Relaxed structures: amorphous SiO2/HfO2 with an oxide layer of 50% Ce and 50% La

Each slab has the added oxide between SiO2 below and HfO2 above. Learned potentials melted, quenched and relaxed it. DFT then relaxed only its middle, for up to 12 steps.

A slab (Ce4Hf24La4O110Si24), relaxed in r2SCAN:
166
Lattice="10.5 0 0 0 10.5 0 0 0 29" pbc="T T F"
O 6.755 5.609 5.115
O 3.919 6.022 5.106
O 9.316 6.219 5.123
O 10.026 8.776 5.122
O 8.464 3.611 5.29
O 1.366 6.71 5.288
O 8.96 0.891 5.504
Si 8.218 5.173 5.689
Si 10.4 7.28 5.69
O 2.693 2.35 5.802
Si 5.292 5.45 5.789
O 5.055 3.831 5.856
O 0.951 0.298 5.97
Si 9.948 10.167 5.972
Si 2.692 6.386 6.14
Si 8.991 2.382 6.209
O 4.995 1.237 6.497
Si 4.161 2.634 6.474
O 0.071 2.704 6.481
Si 1.38 1.749 6.568
O 3.12 7.67 7.034
O 5.299 9.043 7.108
O 2.547 5.173 7.233
O 5.401 6.365 7.156
O 8.339 5.241 7.308
O 10.437 7.407 7.32
O 9.418 9.768 7.47
Si 5.199 0.071 7.623
O 8.08 2.36 7.563
Si 4.609 7.704 7.691
O 3.86 3.095 7.996
O 1.715 1.569 8.131
O 6.625 0.3 8.33
Si 9.597 8.398 8.32
O 3.906 0.121 8.601
Si 3.162 4.442 8.561
O 8.208 7.57 8.589
Si 8.342 5.941 8.748
Si 7.591 1.469 8.834
Si 2.834 1.119 9.274
O 4.657 7.794 9.308
O 7.035 5.206 9.386
O 4.118 5.335 9.504
O 1.901 4.139 9.564
O 8.847 0.931 9.703
O 9.581 5.69 9.743
O 10.116 8.99 9.731
O 6.554 2.295 9.77
O 3.763 2.152 10.201
O 2.103 0.24 10.435
Si 4.407 6.644 10.456
Si 9.303 10.126 10.618
Si 5.273 2.269 10.811
Si 6.623 4.968 10.925
Si 1.615 3.951 11.166
O 1.043 2.454 11.345
O 5.801 6.323 11.278
O 8.011 9.54 11.323
O 5.661 3.753 11.435
Si 9.476 5.603 11.382
O 3.365 7.228 11.519
Si 1.297 0.912 11.721
O 8.07 4.727 11.669
O 10.343 0.194 11.75
O 0.345 4.829 11.766
O 5.437 1.174 11.964
O 2.772 4.448 12.15
O 9.447 6.947 12.196
La 3.947 9.496 12.437
O 2.25 0.764 12.998
La 7.421 2.246 13.132
La 7.893 8.326 13.188
O 1.845 8.547 13.441
Ce 2.131 6.184 13.453
O 5.575 8.046 13.538
O 7.41 0.171 13.999
O 8.385 4.524 14.376
O 6.039 3.379 14.606
O 9.86 9.254 14.601
O 9.293 1.81 14.683
O 4.215 9.908 14.721
O 1.264 4.842 14.808
Si 0.941 8.79 14.793
La 3.178 1.354 15.159
O 3.472 6.483 15.21
O 0.881 7.248 15.328
Si 7.077 4.366 15.363
Hf 8.638 0.08 15.511
Ce 10.142 3.608 15.478
Ce 5.001 8.082 15.554
O 1.595 9.851 15.832
O 1.397 2.414 15.997
O 6.621 5.837 15.956
O 7.193 9.166 16.123
O 7.796 3.463 16.561
Ce 2.021 6.222 17.028
O 3.2 8.137 17.397
O 8.387 0.638 17.511
O 3.113 0.951 17.594
O 0.23 4.147 17.649
O 2.906 4.235 17.632
O 5.654 7.882 17.828
O 0.534 0.824 17.928
O 5.877 0.88 17.931
O 5.604 4.239 17.919
O 0.602 7.985 17.858
Hf 1.783 9.671 17.943
Hf 6.748 6.065 18.036
Hf 1.737 2.577 18.056
Hf 6.95 2.638 18.23
Hf 7.063 9.513 18.173
O 8.16 7.539 18.284
O 8.013 4.847 18.859
O 3.143 6.2 19.213
Hf 9.643 0.787 19.346
Hf 4.367 0.878 19.336
Hf 4.184 4.384 19.325
Hf 4.243 7.894 19.333
Hf 9.757 4.261 19.426
Hf 9.804 7.921 19.373
O 8.502 2.464 19.455
O 3.169 9.656 19.484
O 3.179 2.581 19.562
O 8.492 9.634 19.591
O 0.507 2.598 19.818
O 0.119 6.079 19.827
O 5.637 6.145 19.797
O 0.509 9.61 19.826
O 5.7 9.574 19.802
O 5.686 2.593 19.874
O 4.505 0.846 21.495
O 9.756 0.851 21.492
O 4.509 4.347 21.495
O 9.759 4.353 21.494
O 9.763 7.845 21.495
O 4.511 7.852 21.498
O 1.78 0.846 21.688
O 7.03 0.847 21.691
O 1.784 4.347 21.69
O 7.034 4.348 21.689
O 1.789 7.846 21.689
O 7.036 7.845 21.691
Hf 0.666 2.597 21.976
Hf 5.916 2.598 21.979
Hf 0.668 6.098 21.979
Hf 5.92 6.096 21.979
Hf 0.669 9.595 21.975
Hf 5.917 9.595 21.98
Hf 3.252 0.845 23.077
Hf 8.501 0.847 23.077
Hf 3.252 4.344 23.079
Hf 8.503 4.347 23.078
Hf 3.255 7.845 23.08
Hf 8.505 7.846 23.079
O 4.543 2.596 23.447
O 9.793 2.599 23.445
O 4.546 6.094 23.448
O 9.796 9.599 23.443
O 2.103 2.594 23.505
O 7.353 2.599 23.506
O 2.105 6.097 23.509
O 7.356 6.096 23.508
O 9.797 6.097 23.451
O 2.104 9.595 23.504
O 4.546 9.598 23.453
O 7.355 9.595 23.505

A slab (Ce4Hf24La4O110Si24), relaxed in r2SCAN:
166
Lattice="10.5 0 0 0 10.5 0 0 0 29" pbc="T T F"
O 10.09 9.16 5.015
O 9.346 1.275 5.099
O 10.116 6.56 5.084
O 9.196 4.045 5.23
O 2.081 8.043 5.324
Si 0.441 7.893 5.596
O 7.469 5.895 5.765
Si 9.2 10.285 5.791
Si 9.087 5.543 5.876
O 4.703 9.292 5.915
O 7.614 9.796 5.887
Si 9.341 2.633 6.02
O 5.853 1.203 6.081
O 4.55 5.86 6.071
Si 3.198 8.731 6.396
Si 6.062 10.117 6.426
O 5.995 3.833 6.542
Si 6.083 5.442 6.538
O 0.166 2.857 6.922
Si 6.465 2.39 7.024
O 8.076 2.392 6.999
O 2.293 9.936 6.991
O 0.282 7.858 7.238
O 10.027 10.475 7.196
O 1.754 5.787 7.339
Si 3.392 6.002 7.273
O 9.614 5.577 7.452
O 3.493 7.612 7.549
Si 1.002 10.329 7.89
O 6.267 6.156 7.981
Si 0.398 6.431 8.048
O 6.15 9.936 8.043
O 3.85 4.76 8.242
O 1.461 1.271 8.472
O 6.029 2.026 8.542
Si 0.568 2.601 8.464
O 1.491 3.827 8.969
O 0.815 9.37 9.225
Si 2.991 4.066 9.453
Si 6.542 6.623 9.498
O 3.612 2.587 9.622
O 9.916 2.67 9.589
O 0.388 6.494 9.597
Si 6.054 9.679 9.652
Si 5.03 1.883 9.785
O 5.703 8.017 9.826
O 8.116 6.756 9.898
O 4.849 0.288 10.101
O 7.754 3.798 10.097
O 5.779 5.487 10.433
Si 9.591 6.533 10.598
O 7.168 10.026 10.711
Si 9.2 3.495 10.798
O 3.043 5.014 10.762
Si 0.587 9.138 10.816
O 5.678 2.696 11.072
Si 6.528 4.126 11.091
O 9.69 5.037 11.228
O 10.03 7.927 11.324
O 2.084 8.735 11.427
O 0.075 10.487 11.484
Ce 3.865 6.673 11.81
O 9.155 2.571 12.12
O 7.024 4.615 12.485
La 6.203 0.461 12.703
O 4.257 9.43 12.807
Si 2.679 9.127 12.951
Hf 10.188 1.055 13.079
O 4.959 6.321 13.329
O 1.024 2.487 13.55
O 8.353 0.266 13.619
O 2.622 7.606 13.625
O 1.708 10.178 13.667
O 5.807 2.501 13.908
O 0.996 5.111 14.169
La 7.647 4.278 14.558
Si 0.737 3.625 14.664
O 10.294 0.815 15.197
O 8.928 6.476 15.161
O 6.117 0.467 15.399
Si 5.523 1.985 15.415
O 9.736 3.561 15.379
La 0.91 6.982 15.358
Ce 4.499 7.018 15.517
La 2.044 0.632 15.774
Ce 8.427 10.477 15.808
O 6.533 5.947 15.905
O 3.99 2.197 15.952
O 1.61 3.121 15.969
O 3.21 5.6 16.014
Si 7.779 6.992 16.142
O 6.949 8.427 16.106
O 3.016 8.713 16.176
O 9.93 8.803 16.229
O 6.491 2.932 16.346
Hf 3.088 3.651 17.387
O 8.72 1.598 17.531
Ce 10.163 3.274 17.742
O 8.283 7.098 17.729
O 4.759 7.44 17.849
O 1.338 4.786 17.881
O 4.815 4.786 17.926
O 1.3 7.427 17.881
O 8.206 4.413 18.044
O 1.299 10.003 17.981
O 8.273 9.692 18.122
O 4.862 9.936 18.058
O 1.857 2.157 18.246
Hf 10.131 8.619 18.23
Hf 3.056 8.705 18.209
Hf 6.337 3.482 18.293
Hf 6.486 8.615 18.297
O 4.46 2.41 18.565
Hf 8.423 0.775 19.432
Hf 4.96 0.769 19.537
O 6.748 1.91 19.501
Hf 8.341 5.885 19.486
Hf 1.307 6.012 19.489
Hf 4.713 6.061 19.507
Hf 1.235 0.8 19.55
O 10.072 1.972 19.646
O 9.975 7.181 19.648
O 6.569 7.178 19.661
O 3.042 7.317 19.717
O 10.087 4.713 19.934
O 10.114 9.934 19.932
O 3.081 10.242 19.913
O 6.5 4.697 19.986
O 3.048 4.765 19.951
O 6.582 9.932 19.974
O 1.319 0.634 21.627
O 4.83 0.629 21.632
O 8.33 0.634 21.629
O 1.313 5.882 21.625
O 4.829 5.879 21.626
O 8.318 5.884 21.627
O 1.319 3.358 21.818
O 4.822 3.353 21.816
O 8.319 3.357 21.82
O 1.324 8.609 21.814
O 4.827 8.606 21.819
O 8.325 8.607 21.825
Hf 3.071 4.472 22.105
Hf 6.571 4.476 22.11
Hf 10.068 4.477 22.108
Hf 3.075 9.725 22.111
Hf 6.578 9.724 22.113
Hf 10.075 9.729 22.111
Hf 1.32 1.892 23.209
Hf 4.823 1.891 23.211
Hf 8.322 1.891 23.211
Hf 1.321 7.142 23.204
Hf 4.824 7.138 23.208
Hf 8.324 7.139 23.212
O 3.072 0.6 23.578
O 6.579 0.601 23.582
O 10.075 0.6 23.585
O 3.071 3.041 23.636
O 6.568 3.042 23.64
O 10.07 3.043 23.638
O 3.071 5.849 23.57
O 6.573 5.849 23.584
O 10.069 5.85 23.58
O 3.072 8.289 23.636
O 6.572 8.291 23.641
O 10.078 8.292 23.638

A slab (Ce4Hf24La4O110Si24), relaxed in r2SCAN:
166
Lattice="10.5 0 0 0 10.5 0 0 0 29" pbc="T T F"
O 8.869 8.301 5.1
O 10.175 5.834 5.221
O 6.502 7.397 5.347
O 6.655 10.052 5.35
O 0.759 0.532 5.357
O 0.396 3.266 5.403
O 6.299 2.237 5.486
O 8.28 4 5.501
O 0.887 8.255 5.662
Si 7.415 8.677 5.744
Si 10.03 7.358 5.787
Si 9.808 4.388 5.895
O 5.803 4.938 5.899
Si 6.811 3.659 6.093
Si 0.844 1.93 6.208
Si 6.358 0.833 6.331
Si 0.954 9.727 6.343
Si 6.037 6.415 6.542
O 2.39 1.992 6.771
O 4.859 0.7 7.047
O 2.43 9.941 7.011
O 7.738 0.859 7.23
O 4.779 7.23 7.184
O 10.222 1.77 7.407
O 9.678 7.114 7.351
O 7.6 8.695 7.386
O 10.159 9.803 7.365
Si 3.263 0.778 7.481
O 9.866 4.404 7.51
O 6.827 3.411 7.689
O 7.197 6.24 7.701
Si 9.21 0.554 7.877
Si 8.287 7.394 8.119
O 2.878 5.903 8.251
O 4.265 3.652 8.508
Si 3.914 7.117 8.527
O 1.593 3.831 8.843
Si 5.785 3.219 8.907
Si 0.183 4.648 8.932
O 3.299 0.66 9.071
Si 3.033 4.519 9.099
O 2.672 8.037 9.222
O 9.057 0.226 9.434
O 0.538 6.188 9.441
O 5.885 1.666 9.476
O 5.134 7.235 9.616
O 7.94 7.514 9.71
Si 1.387 7.456 10.091
O 0.968 0.741 10.184
O 9.878 3.964 10.175
O 0.267 8.691 10.241
Si 2.522 0.998 10.407
O 6.282 3.794 10.395
Si 10.251 10.209 10.376
Si 6.435 7.75 10.48
O 3.413 5.046 10.579
O 2.992 2.512 10.823
Si 6.368 2.219 10.94
O 6.396 9.318 10.895
O 7.824 1.768 11.384
O 1.774 7.195 11.65
Si 10.108 3.931 11.786
O 3.076 0.406 11.868
O 6.322 7.009 11.923
O 9.665 10.385 11.889
O 5.319 1.866 12.141
Si 3.685 1.929 12.212
O 1.023 4.495 12.354
Si 8.922 1.274 12.485
O 10.084 2.398 12.451
O 8.972 4.679 12.625
Ce 3.119 5.422 12.603
Ce 6.829 9.478 13.034
La 0.207 8.392 13.315
O 3.171 2.831 13.405
O 8.385 8.203 13.389
La 7.232 5.748 13.618
O 8.136 0.786 13.765
O 5.021 4.646 13.811
O 2.327 5.288 14.568
O 10.126 6.502 14.553
O 5.484 9.926 14.573
Ce 0.229 4.346 14.725
O 2.116 8.1 14.73
O 0.425 10.467 14.951
Hf 4.228 3.299 15.133
O 3.775 1.289 15.517
O 0.875 2.478 15.516
O 4.567 7.078 15.467
O 8.708 4.201 15.56
O 7.508 6.808 15.733
O 6.002 2.49 15.772
Ce 2.528 9.957 15.807
Si 0.129 1.143 16.083
Hf 2.744 6.627 16.155
Hf 5.589 0.419 16.3
Hf 9.379 6.901 16.401
O 3.568 4.388 16.645
O 9.197 1.59 16.668
Hf 7.701 2.935 16.769
O 0.833 5.832 16.835
Hf 5.908 7.033 16.932
O 6.354 9.053 16.993
O 9.525 8.687 17.226
O 2.134 8.41 17.296
O 0.926 0.438 17.378
O 6.225 5.036 17.52
O 4.096 10.324 17.567
O 6.973 0.857 17.766
O 9.051 5.845 17.987
O 4.05 6.574 17.95
O 0.52 3.389 18.494
O 7.838 3.356 18.647
Hf 4.201 4.432 18.598
Hf 0.408 9.229 18.551
Hf 7.29 9.517 18.72
O 6.97 7.421 18.843
O 4.098 2.468 18.863
Hf 0.42 5.306 18.869
O 0.785 7.421 19.24
Hf 7.478 5.39 19.266
Hf 3.985 0.61 19.387
La 9.64 2.163 19.54
O 2.467 5.094 19.638
O 9.236 9.991 19.612
La 3.075 7.522 19.715
O 2.296 9.98 19.833
O 5.655 9.997 19.874
O 5.636 4.838 19.987
O 9.323 4.738 20.075
O 0.479 0.907 21.579
O 3.982 0.902 21.579
O 7.487 0.906 21.583
O 0.482 6.158 21.591
O 3.984 6.153 21.588
O 7.49 6.155 21.587
O 0.486 3.63 21.787
O 3.982 3.626 21.777
O 7.487 3.629 21.782
O 0.486 8.877 21.779
O 3.987 8.875 21.773
O 7.491 8.878 21.777
Hf 2.235 4.744 22.075
Hf 5.735 4.744 22.068
Hf 9.236 4.747 22.076
Hf 2.237 9.992 22.059
Hf 5.738 9.993 22.062
Hf 9.238 9.997 22.065
Hf 0.484 2.155 23.169
Hf 3.983 2.155 23.164
Hf 7.485 2.158 23.169
Hf 0.487 7.411 23.174
Hf 3.988 7.409 23.169
Hf 7.489 7.409 23.17
O 2.232 0.862 23.53
O 5.734 0.862 23.535
O 9.235 0.864 23.54
O 2.237 6.116 23.545
O 5.74 6.113 23.54
O 9.236 6.117 23.549
O 2.236 3.304 23.602
O 5.731 3.304 23.592
O 9.234 3.306 23.601
O 2.24 8.558 23.592
O 5.738 8.556 23.59
O 9.238 8.56 23.597

A slab (Ce4Hf24La4O110Si24), relaxed in r2SCAN:
166
Lattice="10.5 0 0 0 10.5 0 0 0 30" pbc="T T F"
O 4.819 0.511 5.493
O 5.513 8.206 5.645
O 2.461 5.691 5.657
O 10.147 10.12 5.733
O 2.208 0.648 5.821
O 3.628 3.132 5.847
O 5.112 5.533 5.834
O 7.657 6.452 5.798
O 1.726 8.403 5.76
O 7.354 10.024 5.761
O 10.402 6.494 6.027
Si 5.764 9.775 6.089
Si 3.611 1.467 6.17
Si 6.106 6.777 6.237
Si 1.202 9.896 6.24
Si 3.704 4.766 6.26
Si 1.471 6.856 6.295
Si 8.765 9.824 6.578
Si 8.962 6.721 6.769
O 8.879 8.307 7.174
O 5.441 9.821 7.696
O 8.666 0.412 7.768
O 3.866 1.414 7.77
O 6.324 6.992 7.843
O 1.096 9.805 7.844
O 8.414 3.063 7.915
O 3.632 4.993 7.88
O 1.766 6.825 7.904
O 8.94 5.704 8.049
Si 5.03 0.634 8.587
O 6.371 1.542 8.637
Si 7.987 1.631 8.565
Si 3.048 6.274 8.725
Si 8.961 4.293 8.845
O 4.09 7.516 8.924
O 0.04 3.918 9.206
O 0.807 1.417 9.345
Si 5.629 7.055 9.283
Si 1.02 10.316 9.352
O 5.648 5.551 9.931
O 8.811 1.742 10.001
Si 10.348 2.477 10.059
O 10.383 9.477 10.108
O 4.739 0.381 10.15
O 8.084 4.489 10.152
O 2.507 5.795 10.166
O 2.364 10.09 10.196
O 6.43 8.011 10.312
Si 6.724 4.868 10.954
Si 3.438 0.335 11.118
O 8.92 7.716 11.18
Si 10.299 8.522 11.427
O 0.029 2.624 11.638
Si 1.976 6.167 11.647
O 1.067 7.523 11.602
Si 7.359 7.649 11.63
O 3.054 1.832 11.661
O 6.341 3.645 11.869
O 7.155 6.078 11.99
O 1.05 4.971 12.21
O 3.674 9.934 12.429
La 8.034 0.356 12.643
O 3.271 6.335 12.611
O 10.11 9.481 12.711
O 7.044 8.66 12.824
Si 0.319 3.685 12.87
Si 3.039 2.507 13.151
O 3.92 3.831 13.27
O 1.513 2.828 13.685
O 9.502 3.994 13.676
Si 3.959 5.415 13.796
O 7.345 1.937 13.913
Ce 7.144 4.132 13.967
Si 3.468 10.182 14.021
O 3.564 1.351 14.205
O 5.466 5.789 14.163
O 2.04 9.82 14.712
O 4.489 9.255 14.812
O 8.319 10.104 14.826
O 2.967 5.485 15.06
La 10.286 9.029 15.062
La 6.602 8.401 15.479
O 7.053 3.695 15.89
O 8.847 7.483 16.168
La 7.808 1.524 16.254
Ce 1.975 1.766 16.42
O 1.282 7.1 16.463
O 0.803 3.604 16.64
Ce 2.99 8.601 16.648
O 0.185 0.402 16.651
O 6.198 10.446 16.699
Hf 2.192 5.126 16.817
O 4.798 7.611 16.898
O 3.392 0.294 17.055
O 3.479 3.462 17.234
Ce 9.888 7.092 17.995
O 8.825 5.078 18.318
O 3.302 6.012 18.297
Hf 5.264 0.06 18.437
O 9.084 1.877 18.421
O 6.387 1.984 18.402
O 1.158 8.952 18.446
O 9.015 9.166 18.379
O 1.17 1.909 18.615
O 0.919 5.296 18.559
Hf 4.968 3.47 18.747
O 5.96 5.305 18.693
O 6.361 8.724 18.662
Hf 10.364 0.134 18.762
Hf 10.188 3.629 18.811
O 3.84 9.058 18.93
Hf 4.989 7.159 18.99
O 4.066 1.517 19.351
O 8.707 7.079 19.947
Hf 7.581 5.318 20.017
Hf 7.678 1.863 20.085
O 3.503 3.859 20.095
Hf 2.287 5.526 20.097
Hf 2.246 8.72 20.145
Hf 7.764 8.911 20.071
Hf 2.391 2.072 20.182
O 8.945 0.19 20.347
O 8.809 3.601 20.342
O 6.328 0.15 20.411
O 1.312 0.131 20.492
O 6.258 3.522 20.532
O 0.99 3.661 20.536
O 3.568 7.1 20.5
O 1.002 7.157 20.546
O 6.306 7.075 20.608
O 2.201 1.875 22.208
O 7.453 1.876 22.226
O 2.196 5.374 22.208
O 7.449 5.379 22.226
O 2.202 8.888 22.209
O 7.457 8.885 22.227
O 4.928 1.878 22.418
O 10.171 1.876 22.413
O 4.923 5.38 22.412
O 10.168 5.375 22.409
O 4.928 8.88 22.418
O 10.174 8.877 22.414
Hf 0.788 0.128 22.695
Hf 6.043 0.129 22.712
Hf 0.785 3.626 22.692
Hf 6.039 3.628 22.708
Hf 0.783 7.126 22.691
Hf 6.038 7.129 22.709
Hf 3.448 1.877 23.799
Hf 8.705 1.873 23.809
Hf 3.447 5.377 23.797
Hf 8.703 5.374 23.808
Hf 3.451 8.881 23.797
Hf 8.707 8.876 23.809
O 2.157 0.132 24.17
O 4.597 0.128 24.231
O 7.412 0.128 24.188
O 9.855 0.125 24.229
O 2.154 3.629 24.165
O 4.593 3.63 24.226
O 7.407 3.627 24.182
O 9.85 3.624 24.227
O 2.154 7.13 24.16
O 4.593 7.128 24.228
O 7.408 7.128 24.182
O 9.851 7.122 24.224

A slab (Ce4Hf24La4O110Si24), relaxed in r2SCAN:
166
Lattice="10.5 0 0 0 10.5 0 0 0 29" pbc="T T F"
O 3.666 2.724 5.149
O 3.032 5.545 5.073
O 1.016 7.548 5.107
O 10.329 9.98 5.298
O 8.821 7.913 5.374
O 4.324 0.111 5.534
O 6.169 8.656 5.497
O 1.853 0.997 5.68
O 6.963 6.157 5.737
O 3.54 8.05 5.735
O 9.912 2.078 5.794
Si 3.625 4.202 5.839
Si 2.386 6.914 5.754
Si 10.304 8.427 5.776
Si 3.38 1.358 6.001
Si 7.364 7.682 6.041
Si 0.332 0.782 6.116
Si 4.714 9.126 6.079
O 7.902 3.769 6.226
O 5.187 4.408 6.206
O 10.488 4.592 6.518
Si 6.7 4.818 6.583
Si 9.413 3.357 6.661
O 2.556 3.998 7.062
O 1.871 6.428 7.238
O 10.494 8.426 7.406
Si 1.29 4.928 7.474
O 3.558 1.579 7.608
O 7.48 7.823 7.641
O 0.295 0.471 7.72
O 4.841 9.188 7.68
O 9.469 2.91 8.222
O 6.757 5.049 8.195
Si 10.331 9.633 8.495
O 4.723 3.605 8.822
O 0.861 4.967 9.035
O 8.802 9.587 9.042
Si 3.952 2.154 9.053
Si 7.625 8.459 9.093
Si 4.864 9.799 9.193
Si 6.194 4.075 9.395
O 4.944 0.89 9.506
O 7.186 2.749 9.543
Si 8.82 2.751 9.665
O 6.319 9.233 9.731
O 0.912 9.388 9.7
O 2.695 2.293 10.022
O 3.608 9.155 9.978
O 2.133 7.042 10.107
O 7.907 7.295 10.148
O 9.375 1.419 10.377
Si 1.02 5.888 10.375
Si 2.14 8.63 10.465
O 9.312 3.953 10.626
O 6.211 4.755 10.833
O 10.238 6.626 11.003
Ce 0.963 2.345 11.373
O 1.626 4.819 11.443
Si 8.848 7.311 11.521
La 7.758 0.236 11.858
O 8.948 8.821 12.026
O 2.074 8.726 12.072
La 5.545 6.556 12.2
O 1.608 0.692 12.466
O 7.979 6.392 12.533
Ce 8.198 3.966 12.566
O 3.954 4.759 12.748
O 5.772 10.14 12.725
O 10.029 2.567 12.847
Si 2.349 4.845 12.944
Si 2.032 9.857 13.257
O 7.589 2.027 13.508
O 1.892 3.389 13.499
O 1.703 6.053 13.782
O 6.414 4.759 13.881
O 4.384 7.347 13.898
Si 4.937 0.167 14.013
O 4.703 1.79 14.012
O 3.435 10.012 14.029
O 9.493 4.723 14.075
O 0.908 9.464 14.396
Hf 4.848 3.708 14.471
Hf 0.189 3.225 14.748
O 10.339 1.313 15.208
O 3.848 5.206 15.394
Si 4.236 6.783 15.388
O 5.812 10.272 15.375
La 7.838 5.714 15.699
O 9.761 6.974 15.673
Si 0.302 10.327 15.663
Ce 1.096 6.43 15.812
La 7.742 1.396 15.858
O 5.732 6.964 16.036
O 1.497 4.014 16.107
O 5.861 3.205 16.232
O 9.123 3.547 16.232
O 9.409 9.765 16.276
O 3.196 7.614 16.42
O 1.416 10.356 16.821
Ce 5.768 8.803 17.249
O 7.708 7.54 17.652
O 7.349 10.191 17.748
O 4.074 10.043 17.843
O 7.33 4.857 17.942
O 0.378 5.349 17.91
O 3.951 4.951 17.975
O 0.473 8.075 17.989
Hf 2.046 3.772 18.067
Hf 2.276 9.124 18.096
Hf 5.514 3.658 18.175
Hf 9.37 3.671 18.24
Hf 9.107 8.893 18.154
O 8.102 2.159 18.278
O 3.529 2.429 18.318
O 0.517 2.696 18.577
O 5.564 7.351 19.1
O 5.754 2.105 19.41
Hf 7.414 6.278 19.397
O 2.422 7.438 19.355
Hf 4.061 0.825 19.45
Hf 7.369 0.769 19.504
Hf 3.984 6.188 19.526
Hf 0.498 6.515 19.51
O 9.161 7.393 19.669
O 9.014 10.086 19.798
O 2.351 10.191 19.785
O 2.131 4.905 19.882
O 5.7 4.895 19.939
O 9.123 4.858 19.904
O 5.699 10.121 19.933
O 0.431 0.818 21.57
O 3.938 0.82 21.565
O 7.441 0.814 21.574
O 0.427 6.066 21.571
O 3.937 6.065 21.567
O 7.433 6.064 21.57
O 0.431 3.541 21.759
O 3.934 3.544 21.76
O 7.432 3.537 21.76
O 0.436 8.793 21.762
O 3.939 8.795 21.75
O 7.441 8.79 21.762
Hf 2.188 9.913 22.049
Hf 5.692 9.913 22.049
Hf 2.182 4.661 22.052
Hf 5.685 4.662 22.054
Hf 9.181 4.66 22.052
Hf 9.188 9.913 22.06
Hf 3.936 2.078 23.149
Hf 3.935 7.33 23.144
Hf 0.434 2.077 23.151
Hf 7.434 2.076 23.155
Hf 0.432 7.327 23.151
Hf 7.434 7.325 23.152
O 2.19 0.789 23.516
O 5.686 0.789 23.518
O 9.189 0.788 23.531
O 2.183 6.041 23.517
O 5.686 6.039 23.523
O 9.183 6.036 23.523
O 2.183 3.229 23.579
O 5.683 3.23 23.584
O 9.182 3.228 23.58
O 2.189 8.48 23.573
O 5.683 8.48 23.574
O 9.185 8.478 23.587
